Relaxed surfaces of V4Ge2C (Pmma)

Miller indices refer to the conventional cell with roughly a = 12.0 Å, b = 3.0 Å, c = 5.0 Å. A slab's termination, or an adsorbate's site, needn't be the most stable one. Unless it was free, the lattice is the bulk crystal's, which may come from another functional.

A (100) slab with H added as an adsorbate (4 C, 8 Ge, 1 H and 16 V atoms), relaxed in RPBE with the first 20 atoms held:
29
Lattice="5.8456 0 0 2.9228 5.1161 0 0 0 27.0324" pbc="T T F"
Ge 1.2 1.783 6.218
Ge 3.482 2.864 6.211
V 4.331 4.425 7.945
V 7.301 4.115 8.023
V 5.489 1.836 8.249
V 2.577 1.883 8.406
C 5.85 5.097 9.055
C 8.742 5.083 9.084
V 6.014 3.268 10.074
V 3.077 3.316 10.216
V 1.484 0.695 10.302
V 4.403 0.692 10.279
Ge 2.948 1.65 12.27
Ge 5.871 1.65 12.262
Ge 4.519 4.092 12.27
Ge 7.441 4.092 12.262
V 4.407 0.695 14.231
V 1.48 0.692 14.253
V 6 3.316 14.317
V 3.092 3.268 14.458
C 2.918 5.065 15.406
C 5.84 5.1 15.445
V 5.742 1.808 16.23
V 2.638 1.834 16.385
V 4.358 4.296 16.541
V 7.273 4.439 16.59
H 1.269 0.94 17.275
Ge 4.189 2.012 18.291
Ge 6.323 3.208 18.499

A (100) slab with H added as an adsorbate (4 C, 8 Ge, 1 H and 16 V atoms), relaxed in RPBE with the first 20 atoms held:
29
Lattice="5.8456 0 0 2.9228 5.1161 0 0 0 27.0324" pbc="T T F"
Ge 1.2 1.783 6.218
Ge 3.482 2.864 6.211
V 4.331 4.425 7.945
V 7.301 4.115 8.023
V 5.489 1.836 8.249
V 2.577 1.883 8.406
C 5.85 5.097 9.055
C 8.742 5.083 9.084
V 6.014 3.268 10.074
V 3.077 3.316 10.216
V 1.484 0.695 10.302
V 4.403 0.692 10.279
Ge 2.948 1.65 12.27
Ge 5.871 1.65 12.262
Ge 4.519 4.092 12.27
Ge 7.441 4.092 12.262
V 4.407 0.695 14.231
V 1.48 0.692 14.253
V 6 3.316 14.317
V 3.092 3.268 14.458
C 2.926 5.089 15.445
C 5.83 5.096 15.437
V 5.512 1.857 16.136
V 2.636 1.85 16.355
V 4.372 4.145 16.516
V 7.275 4.386 16.606
H 2.851 3.41 17.413
Ge 6.297 2.849 18.348
Ge 4.314 1.268 18.397

A (100) slab with H added as an adsorbate (4 C, 8 Ge, 1 H and 16 V atoms), relaxed in RPBE with the first 20 atoms held:
29
Lattice="5.8456 0 0 2.9228 5.1161 0 0 0 27.0324" pbc="T T F"
Ge 1.2 1.783 6.218
Ge 3.482 2.864 6.211
V 4.331 4.425 7.945
V 7.301 4.115 8.023
V 5.489 1.836 8.249
V 2.577 1.883 8.406
C 5.85 5.097 9.055
C 8.742 5.083 9.084
V 6.014 3.268 10.074
V 3.077 3.316 10.216
V 1.484 0.695 10.302
V 4.403 0.692 10.279
Ge 2.948 1.65 12.27
Ge 5.871 1.65 12.262
Ge 4.519 4.092 12.27
Ge 7.441 4.092 12.262
V 4.407 0.695 14.231
V 1.48 0.692 14.253
V 6 3.316 14.317
V 3.092 3.268 14.458
C 5.817 5.074 15.434
C 2.926 5.085 15.465
V 2.542 1.829 16.248
V 5.514 1.854 16.169
V 4.384 4.146 16.522
V 7.257 4.398 16.558
Ge 4.221 1.465 18.245
Ge 6.639 2.709 18.255
H 3.97 1.571 19.769

A (100) slab (4 C, 8 Ge and 16 V atoms), relaxed in RPBE with the first 20 atoms held:
28
Lattice="5.8456 0 0 2.9228 5.1161 0 0 0 27.0324" pbc="T T F"
Ge 1.2 1.783 6.218
Ge 3.482 2.864 6.211
V 4.331 4.425 7.945
V 7.301 4.115 8.023
V 5.489 1.836 8.249
V 2.577 1.883 8.406
C 5.85 5.097 9.055
C 8.742 5.083 9.084
V 6.014 3.268 10.074
V 3.077 3.316 10.216
V 1.484 0.695 10.302
V 4.403 0.692 10.279
Ge 2.948 1.65 12.27
Ge 5.871 1.65 12.262
Ge 4.519 4.092 12.27
Ge 7.441 4.092 12.262
V 4.407 0.695 14.231
V 1.48 0.692 14.253
V 6 3.316 14.317
V 3.092 3.268 14.458
C 5.819 5.084 15.449
C 2.927 5.1 15.477
V 5.5 1.889 16.129
V 2.563 1.837 16.283
V 4.373 4.121 16.506
V 7.253 4.422 16.585
Ge 4.118 1.788 18.317
Ge 6.406 2.862 18.326

A (100) slab with N added as an adsorbate (4 C, 8 Ge, 1 N and 16 V atoms), relaxed in RPBE with the first 20 atoms held:
29
Lattice="5.8456 0 0 2.9228 5.1161 0 0 0 27.0324" pbc="T T F"
Ge 1.2 1.783 6.218
Ge 3.482 2.864 6.211
V 4.331 4.425 7.945
V 7.301 4.115 8.023
V 5.489 1.836 8.249
V 2.577 1.883 8.406
C 5.85 5.097 9.055
C 8.742 5.083 9.084
V 6.014 3.268 10.074
V 3.077 3.316 10.216
V 1.484 0.695 10.302
V 4.403 0.692 10.279
Ge 2.948 1.65 12.27
Ge 5.871 1.65 12.262
Ge 4.519 4.092 12.27
Ge 7.441 4.092 12.262
V 4.407 0.695 14.231
V 1.48 0.692 14.253
V 6 3.316 14.317
V 3.092 3.268 14.458
C 2.939 5.056 15.444
C 5.907 5.051 15.434
V 7.347 3.907 16.266
V 5.966 1.654 16.528
V 2.907 1.65 16.551
V 4.443 4.392 16.616
N 1.501 0.783 17.693
Ge 4.456 2.475 18.358
Ge 1.469 2.361 18.876

A (100) slab (4 C, 8 Ge and 16 V atoms), relaxed in RPBE with the first 20 atoms held:
28
Lattice="5.8456 0 0 2.9228 5.1161 0 0 0 27.0324" pbc="T T F"
Ge 1.2 1.783 6.218
Ge 3.482 2.864 6.211
V 4.331 4.425 7.945
V 7.301 4.115 8.023
V 5.489 1.836 8.249
V 2.577 1.883 8.406
C 5.85 5.097 9.055
C 8.742 5.083 9.084
V 6.014 3.268 10.074
V 3.077 3.316 10.216
V 1.484 0.695 10.302
V 4.403 0.692 10.279
Ge 2.948 1.65 12.27
Ge 5.871 1.65 12.262
Ge 4.519 4.092 12.27
Ge 7.441 4.092 12.262
V 4.407 0.695 14.231
V 1.48 0.692 14.253
V 6 3.316 14.317
V 3.092 3.268 14.458
C 2.916 5.059 15.422
C 2.933 0.001 15.46
V 5.61 1.821 16.13
V 2.99 1.842 16.426
V 7.279 4.185 16.49
V 4.379 4.468 16.589
Ge 1.305 1.763 18.208
Ge 4.971 2.945 18.449
